Relaxed structures from a DFT study of the (42-61) twin boundary in WC-type MoP

They can include metastable forms and reference structures, such as a clean host or a free molecule. Learned potentials proposed many of the starting structures, and made any amorphous part.

One form of the boundary (46 Mo and 46 P atoms), relaxed in r2SCAN:
92
Lattice="7.1379 0 0 -3.472 7.7349 0 0 0 24.6337" pbc="T T T"
P 1.621 5.337 0.07
Mo 1.593 1.313 0.525
P -1.19 6.684 0.578
P 6.585 0.309 1.113
Mo 5.895 2.655 1.055
P 3.732 1.642 1.636
Mo 3.054 3.991 1.556
Mo 0.224 5.353 2.083
P 0.904 2.988 2.186
Mo -2.616 6.679 2.567
P -1.931 4.349 2.673
Mo 5.13 0.296 3.094
P 2.373 5.699 3.157
Mo 2.3 1.632 3.655
P -0.492 7.035 3.815
Mo -0.488 2.948 4.18
P 0.158 0.46 4.397
P 4.443 2.099 4.58
Mo 3.686 4.377 4.605
Mo 0.968 5.635 5.089
P 1.643 3.286 5.482
P -1.36 4.697 5.601
Mo 4.06 0.388 6.038
P 6.17 1.685 6.486
Mo 3.452 7.003 6.558
P 1.956 0.367 7.108
Mo -0.759 5.823 7.426
Mo 2.076 4.409 7.582
P 1.442 6.698 7.75
Mo 4.944 3.086 8.121
P 4.175 5.388 8.253
Mo 0.596 1.678 8.612
P -0.041 4.006 8.759
Mo 3.44 0.367 9.182
P 2.769 2.7 9.169
P 5.597 1.387 9.745
Mo 2.812 6.772 9.742
Mo -1.499 5.399 10.245
P 1.295 0.038 10.291
Mo 1.351 4.044 10.722
P 0.659 6.412 10.831
Mo 4.186 2.726 11.219
P 3.491 5.07 11.362
Mo -0.122 1.381 11.775
P -0.804 3.728 11.875
Mo 2.706 0.035 12.311
P 2.045 2.398 12.387
Mo 2.073 6.421 12.842
P 4.856 1.051 12.894
Mo -2.23 5.08 13.372
P -2.919 7.426 13.43
Mo 0.612 3.743 13.872
P -0.066 6.093 13.953
Mo 3.442 2.382 14.4
P 2.762 4.746 14.503
Mo 6.282 1.056 14.884
P 5.597 3.386 14.99
Mo -1.464 7.439 15.411
P 1.293 2.036 15.474
Mo 1.365 6.103 15.972
P 4.158 0.7 16.132
Mo 4.154 4.787 16.497
P 3.508 7.275 16.714
Mo -0.02 3.358 16.922
P -0.777 5.635 16.897
Mo 2.698 2.099 17.406
P 2.023 4.449 17.799
P 5.026 3.038 17.918
Mo -0.394 7.347 18.355
P -2.504 6.05 18.803
Mo 0.214 0.731 18.874
P 1.71 7.368 19.425
Mo 4.425 1.912 19.743
Mo 1.59 3.326 19.898
P 2.224 1.037 20.067
Mo -1.278 4.649 20.438
P -0.509 2.347 20.57
Mo 3.07 6.057 20.929
P 3.707 3.729 21.076
P 0.897 5.035 21.486
Mo 0.226 7.368 21.499
Mo 0.854 0.963 22.059
P -1.931 6.348 22.062
Mo 5.165 2.336 22.562
P 2.371 7.697 22.608
Mo 2.314 3.691 23.039
P 3.007 1.323 23.148
Mo -0.52 5.009 23.536
P 0.175 2.665 23.679
Mo 3.788 6.353 24.092
P 4.47 4.007 24.192
Mo 0.959 7.7 24.628

One form of the boundary (46 Mo and 46 P atoms), relaxed in r2SCAN:
92
Lattice="7.1379 0 0 -3.472 7.7349 0 0 0 24.7407" pbc="T T T"
P 0.845 3.946 0.064
Mo -2.659 7.635 0.479
P -1.992 5.282 0.583
Mo 5.116 1.247 0.996
P 2.334 6.621 1.077
Mo 2.279 2.595 1.549
P 2.966 0.255 1.608
P 0.114 1.575 2.131
Mo -0.563 3.933 2.059
Mo 3.747 5.279 2.593
P 4.429 2.906 2.685
Mo 0.903 6.614 3.055
P 1.586 4.276 3.177
Mo 1.526 0.205 3.571
P -1.243 5.641 3.698
Mo 5.821 1.581 4.132
P 3.047 6.945 4.264
Mo 2.999 2.876 4.698
P 3.686 0.405 4.891
Mo 0.094 4.241 5.081
P 0.831 1.884 5.183
Mo 4.458 5.599 5.649
P 5.119 3.296 5.901
P 2.158 4.69 6.108
P 2.48 1.728 7.051
Mo -0.117 7.016 7.064
Mo -0.357 2.151 7.187
P 5.511 0.28 7.625
Mo 2.835 5.772 7.952
P -2.21 6.858 8.011
Mo -1.416 4.474 8.142
Mo 1.452 3.189 8.826
P 0.638 5.473 8.821
Mo 4.218 1.701 9.151
P 3.637 4.061 9.34
Mo -0.11 0.411 9.682
P -0.767 2.755 9.775
Mo -0.741 6.818 10.226
P 2.069 1.418 10.32
P 4.887 0.085 10.838
Mo 2.125 5.464 10.8
Mo 4.983 4.117 11.298
P -2.863 6.477 11.351
Mo 0.665 2.79 11.79
P -0.028 5.156 11.897
Mo 3.492 1.434 12.332
P 2.821 3.789 12.434
Mo 6.325 0.1 12.85
P 5.658 2.452 12.954
P 1.332 1.114 13.448
Mo -1.45 6.488 13.366
Mo 1.387 5.14 13.919
P 0.7 7.48 13.978
Mo 4.229 3.801 14.43
P 3.552 6.16 14.502
Mo -0.081 2.456 14.964
P -0.763 4.829 15.056
Mo 2.763 1.121 15.426
P 2.08 3.459 15.548
Mo 2.14 7.53 15.941
P 4.909 2.094 16.068
Mo -2.155 6.154 16.502
P 0.619 0.79 16.634
Mo 0.667 4.859 17.068
P -0.02 7.33 17.261
Mo 3.572 3.494 17.451
P 2.835 5.85 17.553
Mo -0.792 2.136 18.02
P -1.453 4.439 18.272
P 1.508 3.044 18.479
Mo 3.783 0.719 19.434
P 1.186 6.007 19.422
Mo 4.023 5.584 19.557
P -1.845 7.455 19.995
Mo 0.831 1.963 20.322
P 5.876 0.877 20.382
Mo 5.082 3.261 20.513
P 3.028 2.262 21.191
Mo 2.214 4.546 21.196
Mo -0.552 6.034 21.522
P 0.029 3.674 21.711
P 4.433 4.98 22.146
Mo 3.775 7.324 22.052
Mo 4.407 0.917 22.596
P 1.596 6.317 22.69
Mo 1.541 2.271 23.17
P -1.221 7.65 23.208
P 6.529 1.258 23.722
Mo -1.317 3.618 23.668
Mo 3.001 4.945 24.16
P 3.694 2.579 24.267
Mo 0.174 6.3 24.702

One form of the boundary (44 Mo and 44 P atoms), relaxed in r2SCAN:
88
Lattice="7.1379 0 0 -3.472 7.7349 0 0 0 23.8381" pbc="T T T"
Mo 0.245 6.298 0.19
P 0.921 3.951 0.302
Mo -2.579 7.639 0.728
P -1.92 5.277 0.825
Mo 5.194 1.257 1.247
P 2.402 6.628 1.322
P 3.049 0.247 1.833
Mo 2.341 2.592 1.776
Mo -0.492 3.92 2.316
P 0.203 1.57 2.407
Mo 3.791 5.284 2.811
P 4.488 2.945 2.895
Mo 0.962 6.6 3.279
P 1.623 4.251 3.476
Mo 1.602 0.174 3.807
P -1.18 5.61 3.933
Mo 5.909 1.596 4.349
P 3.091 7.013 4.508
P 3.74 0.528 4.937
Mo 3.073 2.895 4.859
Mo 0.154 4.284 5.407
Mo 4.468 5.6 5.81
P 5.253 3.216 6.111
Mo 0.474 0.788 6.402
P 2.26 4.604 6.472
P 2.599 1.781 6.971
Mo -0.179 7.062 7.009
P 5.502 0.391 7.485
P -2.363 6.748 7.994
Mo -1.469 4.517 8.09
Mo 1.361 3.193 8.486
P 0.681 5.552 8.581
Mo 4.157 1.78 8.975
P 3.524 4.153 9.092
Mo -0.167 0.43 9.507
P -0.813 2.775 9.573
Mo -0.79 6.837 10.047
P 2.007 1.452 10.09
P 4.842 0.09 10.625
Mo 2.066 5.488 10.587
Mo 4.899 4.121 11.089
P 4.196 6.5 11.158
Mo 0.598 2.786 11.574
P -0.096 5.143 11.685
Mo 3.421 1.437 12.109
P 2.745 3.784 12.221
Mo 6.245 0.096 12.647
P 5.586 2.458 12.744
P 1.264 1.107 13.241
Mo -1.528 6.478 13.166
Mo 1.325 5.143 13.695
P 0.617 7.488 13.752
Mo 4.158 3.814 14.235
P 3.463 6.165 14.326
Mo -0.125 2.451 14.73
P -0.822 4.79 14.814
Mo 2.704 1.135 15.198
P 2.043 3.484 15.395
Mo 2.064 7.561 15.726
P 4.846 2.125 15.852
Mo -2.243 6.138 16.268
P 0.575 0.722 16.427
Mo 0.593 4.84 16.778
P -0.074 7.207 16.856
Mo 3.512 3.45 17.326
Mo -0.802 2.135 17.729
P -1.587 4.519 18.03
Mo 3.192 6.947 18.321
P 1.406 3.131 18.391
Mo 3.845 0.673 18.928
P 1.067 5.954 18.89
P -1.836 7.344 19.404
P 6.029 0.986 19.913
Mo 5.135 3.218 20.009
Mo 2.305 4.542 20.405
P 2.985 2.183 20.5
Mo -0.491 5.955 20.894
P 0.142 3.582 21.011
Mo 3.833 7.305 21.426
P 4.479 4.96 21.493
Mo 4.456 0.898 21.966
P 1.658 6.283 22.009
Mo 1.6 2.247 22.506
P -1.176 7.645 22.544
Mo -1.233 3.614 23.008
P -0.53 1.235 23.077
Mo 3.068 4.949 23.493
P 3.762 2.592 23.604

One form of the boundary (94 Mo and 94 P atoms), relaxed in r2SCAN:
188
Lattice="7.1379 0 0 0.1939 15.4698 0 0 0 25.212" pbc="T T T"
P 3.121 4.656 0.041
Mo 2.434 7.024 0.015
P 6.8 12.441 0.058
Mo 3.091 0.653 0.457
Mo 6.735 8.378 0.547
P 0.272 6.001 0.593
P 3.965 13.766 0.552
Mo 0.255 1.991 0.988
P 1.146 15.105 1.048
P 4.586 7.366 1.127
Mo 3.9 9.731 1.06
Mo 4.547 3.334 1.539
P 5.237 0.997 1.572
P 1.757 8.733 1.65
Mo 1.071 11.084 1.586
Mo 1.705 4.662 2.047
P 2.384 2.308 2.134
Mo 5.387 12.424 2.054
P 6.049 10.084 2.162
Mo 6.003 6.017 2.597
Mo 2.55 13.771 2.569
P 6.721 3.639 2.666
P 3.222 11.424 2.694
Mo 6.846 15.096 3.01
Mo 3.167 7.363 3.107
P 3.829 5.009 3.185
P 0.395 12.798 3.276
Mo 3.765 0.925 3.526
Mo 0.302 8.734 3.617
P 1.031 6.358 3.678
P 4.739 14.097 3.669
Mo 4.644 10.086 4.14
Mo 0.929 2.255 4.178
P 5.295 7.737 4.317
P 1.786 15.365 4.305
Mo 5.25 3.537 4.598
Mo 1.847 11.423 4.693
P 5.915 1.119 4.793
P 2.468 8.949 4.851
Mo 2.285 4.886 5.108
P 6.752 10.658 5.135
P 3.094 2.518 5.268
Mo 6.103 12.957 5.287
Mo 6.734 6.273 5.559
Mo 3.309 14.094 5.556
P 0.197 3.886 5.936
P 3.955 11.814 5.855
P 4.349 5.103 6.142
Mo 6.302 8.807 6.436
P 4.679 2.327 6.824
Mo 1.995 7.68 6.937
P 1.309 10.114 6.876
Mo 5.636 15.403 6.88
P 0.538 1.037 7.21
Mo 1.335 14.113 7.279
P 4.162 8.809 7.432
Mo 4.916 6.526 7.771
P 3.502 15.165 7.832
Mo 0.628 5.09 7.976
Mo 4.258 12.829 7.951
P 7.112 7.368 8.117
Mo 3.481 3.822 8.397
Mo 7.067 11.435 8.402
P 6.397 13.757 8.43
P 2.719 6.104 8.603
Mo 6.269 2.329 8.865
P 2.064 12.468 8.935
Mo 2.779 10.101 8.951
P 5.63 4.669 9.099
Mo 1.919 0.994 9.344
P 1.314 3.322 9.461
Mo 5.629 8.773 9.519
P 4.93 11.094 9.483
Mo 4.965 15.156 9.907
P 4.084 2.038 9.964
Mo 1.339 7.445 10.081
P 0.642 9.787 10.064
Mo 0.668 13.791 10.445
P 6.927 0.662 10.499
Mo 4.173 6.064 10.567
P 3.488 8.439 10.614
Mo 7.012 4.706 11.037
Mo 3.508 12.46 10.954
P 2.822 14.819 11.033
P 6.322 7.077 11.164
Mo 2.694 3.368 11.51
Mo 6.356 11.129 11.508
P 5.649 13.489 11.567
P 2.013 5.72 11.673
Mo 5.517 2.024 11.991
Mo 2.065 9.793 12.058
P 1.372 12.139 12.122
P 4.857 4.367 12.184
Mo 1.21 0.682 12.525
Mo 4.898 8.445 12.621
P 4.211 10.813 12.647
P 0.531 3.029 12.664
Mo 4.24 14.816 13.063
P 3.367 1.704 13.158
Mo 0.597 7.092 13.153
P 7.06 9.469 13.199
Mo 7.077 13.479 13.594
P 6.186 0.365 13.654
Mo 3.432 5.738 13.666
P 2.746 8.104 13.733
Mo 2.785 12.136 14.145
Mo 6.26 4.385 14.192
P 2.094 14.473 14.178
P 5.575 6.736 14.256
Mo 1.944 3.046 14.66
Mo 5.627 10.808 14.653
P 4.948 13.162 14.74
P 1.283 5.385 14.768
Mo 4.781 1.699 15.175
Mo 1.328 9.453 15.203
P 4.11 4.046 15.3
P 0.611 11.83 15.272
Mo 0.486 0.374 15.616
Mo 4.165 8.107 15.713
P 3.503 10.461 15.791
P 6.937 2.671 15.882
Mo 3.567 14.545 16.132
Mo 7.03 6.736 16.223
P 2.593 1.372 16.275
P 6.301 9.112 16.284
Mo 2.688 5.383 16.746
Mo 6.403 13.215 16.784
P 5.546 0.105 16.912
P 2.037 7.733 16.923
Mo 2.082 11.932 17.204
Mo 5.484 4.047 17.299
P 1.417 14.351 17.399
P 4.864 6.521 17.457
P 0.58 4.812 17.741
Mo 5.047 10.584 17.714
Mo 1.229 2.513 17.893
P 4.238 12.951 17.874
Mo 4.023 1.376 18.162
Mo 0.598 9.197 18.165
P 3.377 3.656 18.461
P 7.135 11.584 18.542
P 2.983 10.367 18.748
Mo 1.03 6.662 19.042
P 2.653 13.143 19.43
Mo 1.696 0.067 19.486
P 6.023 5.356 19.482
Mo 5.336 7.79 19.543
P 6.794 14.433 19.816
Mo 5.997 1.357 19.885
P 3.17 6.66 20.038
P 3.83 0.305 20.438
Mo 2.416 8.944 20.377
Mo 3.074 2.64 20.557
Mo 6.704 10.38 20.582
P 0.22 8.102 20.723
P 0.935 1.713 21.036
Mo 0.265 4.035 21.008
Mo 3.85 11.648 21.003
P 4.613 9.366 21.209
P 5.268 3.001 21.541
Mo 1.063 13.141 21.471
Mo 4.553 5.369 21.557
P 1.702 10.801 21.705
Mo 5.413 14.476 21.95
P 2.401 4.376 22.089
Mo 1.702 6.697 22.125
P 6.018 12.148 22.067
Mo 2.367 0.314 22.513
P 3.248 13.432 22.57
P 6.69 5.683 22.67
Mo 5.992 8.025 22.687
Mo 6.664 1.679 23.051
P 0.404 14.808 23.105
P 3.844 7.03 23.22
Mo 3.159 9.406 23.173
P 4.51 0.65 23.639
Mo 3.824 3.009 23.56
Mo 0.32 10.764 23.643
P 1.01 8.393 23.77
Mo 0.976 4.341 24.114
Mo 4.638 12.101 24.116
P 1.683 1.981 24.173
P 5.319 9.75 24.279
Mo 1.814 13.446 24.597
P 5.96 3.331 24.728
Mo 5.267 5.677 24.664
P 2.474 11.103 24.79
Mo 6.122 14.787 25.131

The cleaved cell (46 Mo and 46 P atoms, net moment 1.1 μB), relaxed in r2SCAN:
92
Lattice="7.1379 0 0 -3.472 7.7349 0 0 0 37.6337" pbc="T T F"
Mo 4.31 0.909 6.939
P -0.697 2.002 6.948
Mo 3.527 7.31 7.35
P 2.061 0.484 7.503
Mo -0.807 5.847 7.77
P 1.364 6.684 8.075
Mo 2.027 4.418 8.229
Mo 4.933 2.996 8.63
P 4.18 5.325 8.596
Mo 0.604 1.711 9.118
P -0.101 4.044 9.185
Mo 3.42 0.305 9.631
P 2.756 2.676 9.691
Mo 2.791 6.695 10.132
P 5.589 1.325 10.249
Mo -1.5 5.412 10.662
P 1.267 0.011 10.757
Mo 1.348 4.061 11.178
P 0.652 6.412 11.288
Mo 4.175 2.706 11.71
P 3.506 5.058 11.807
Mo -0.128 1.378 12.248
P -0.808 3.74 12.314
Mo 2.701 0.029 12.776
P 2.033 2.397 12.85
Mo 2.066 6.408 13.305
P 4.854 1.03 13.371
Mo -2.237 5.068 13.824
P -2.931 7.416 13.892
Mo 0.6 3.731 14.333
P -0.074 6.081 14.413
Mo 3.431 2.363 14.862
P 2.751 4.731 14.961
Mo 6.274 1.044 15.355
P 5.586 3.373 15.45
P 1.284 2.027 15.937
Mo -1.47 7.431 15.868
Mo 1.358 6.094 16.43
P 4.152 0.689 16.598
Mo 4.145 4.779 16.956
P 3.507 7.263 17.174
Mo -0.027 3.349 17.382
P -0.785 5.625 17.35
Mo 2.69 2.087 17.869
P 2.017 4.438 18.258
P 5.016 3.041 18.382
Mo -0.394 7.336 18.812
Mo 0.214 0.722 19.332
P -2.503 6.038 19.263
P 1.711 7.357 19.883
Mo 4.424 1.901 20.2
Mo 1.587 3.316 20.356
P 2.224 1.027 20.525
Mo -1.28 4.638 20.898
P -0.511 2.337 21.026
Mo 3.069 6.048 21.389
P 3.704 3.719 21.533
P 0.897 5.026 21.947
Mo 0.224 7.358 21.956
Mo 0.851 0.95 22.515
P -1.931 6.336 22.526
Mo 5.161 2.324 23.013
P 2.369 7.686 23.069
Mo 2.313 3.679 23.496
P 3.004 1.31 23.609
Mo -0.52 4.996 23.998
P 0.176 2.651 24.131
P 4.465 3.995 24.645
Mo 3.789 6.346 24.556
Mo 0.959 7.69 25.084
P 1.622 5.331 25.168
Mo 1.591 1.3 25.611
P -1.194 6.669 25.685
Mo 5.896 2.654 26.133
P 6.572 0.304 26.218
Mo 3.048 3.985 26.636
P 3.746 1.633 26.742
Mo 0.221 5.328 27.191
P 0.914 2.963 27.265
P 5.19 4.328 27.741
Mo -2.632 6.676 27.661
Mo 5.143 0.274 28.187
P 2.389 5.678 28.329
Mo 2.297 1.623 28.718
P -0.496 6.996 28.863
Mo -0.51 3.022 29.206
P 0.125 0.606 29.461
Mo 3.794 4.235 29.647
P 4.502 1.917 29.903
Mo 0.815 5.488 30.126
P 1.658 3.26 30.45
P -1.413 4.984 30.694

The cleaved cell (46 Mo and 46 P atoms, net moment 1.2 μB), relaxed in r2SCAN:
92
Lattice="7.1379 0 0 -3.472 7.7349 0 0 0 37.6337" pbc="T T F"
P 1.702 0.301 6.697
Mo -0.669 5.945 6.822
P 1.511 6.982 6.982
Mo 2.087 4.607 7.323
P 4.287 5.489 7.585
Mo 4.911 3.162 7.761
P -0.065 4.038 8.108
Mo 0.662 1.733 8.199
Mo 3.475 0.379 8.611
P 2.786 2.724 8.689
Mo 2.837 6.782 9.138
P 5.627 1.392 9.201
Mo -1.472 5.417 9.636
P 1.314 0.048 9.772
Mo 1.377 4.091 10.161
P 0.678 6.445 10.249
Mo 4.221 2.771 10.686
P 3.527 5.111 10.787
Mo -0.088 1.428 11.238
P -0.762 3.783 11.309
Mo 2.749 0.081 11.752
P 2.084 2.449 11.845
Mo 2.106 6.463 12.269
P 4.9 1.093 12.352
Mo -2.196 5.122 12.805
P -2.888 7.471 12.875
Mo 0.641 3.786 13.326
P -0.033 6.137 13.388
Mo 3.472 2.415 13.861
P 2.793 4.788 13.936
Mo 6.313 1.094 14.344
P -1.514 3.425 14.436
P 1.32 2.076 14.929
Mo -1.429 7.482 14.852
Mo 1.397 6.14 15.409
P 4.193 0.736 15.586
Mo 4.183 4.827 15.934
P 3.544 7.31 16.155
P -0.749 5.677 16.327
Mo 0.012 3.404 16.37
Mo 2.73 2.14 16.854
P 2.056 4.488 17.242
P 5.067 3.114 17.395
Mo -0.366 7.382 17.794
P -2.475 6.081 18.238
Mo 0.24 0.764 18.317
P 1.736 7.394 18.864
Mo 4.453 1.936 19.185
Mo 1.615 3.354 19.336
P 2.251 1.066 19.509
Mo -1.258 4.67 19.861
P -0.483 2.371 20.014
Mo 3.093 6.081 20.367
P 3.73 3.752 20.519
P 0.916 5.059 20.924
Mo 0.249 7.392 20.937
Mo 0.877 0.982 21.496
P -1.907 6.365 21.497
Mo 5.186 2.358 22.003
P 2.394 7.722 22.043
Mo 2.335 3.711 22.477
P 3.026 1.345 22.595
Mo -0.498 5.03 22.98
P 0.202 2.681 23.116
Mo 3.809 6.383 23.526
P 4.488 4.032 23.634
P 1.644 5.371 24.131
Mo 0.985 7.729 24.066
Mo 1.616 1.337 24.609
P -1.175 6.703 24.643
Mo 5.921 2.687 25.129
P 6.595 0.341 25.202
Mo 3.065 4.027 25.62
P 3.792 1.674 25.72
Mo 0.224 5.339 26.117
P 0.908 3.02 26.266
Mo -2.634 6.714 26.635
P -1.928 4.337 26.759
Mo 5.206 0.325 27.2
P 2.373 5.708 27.281
Mo 2.379 1.687 27.656
P -0.459 7.057 27.681
Mo -0.52 3.036 28.247
P 0.292 0.734 28.422
Mo 3.742 4.239 28.627
P 4.425 1.886 29.068
Mo 0.918 5.571 29.134
P 1.618 3.259 29.525
Mo 3.654 6.617 29.733
Mo -0.483 7.652 29.942
P -1.519 5.201 29.962
P 1.661 7.008 30.937
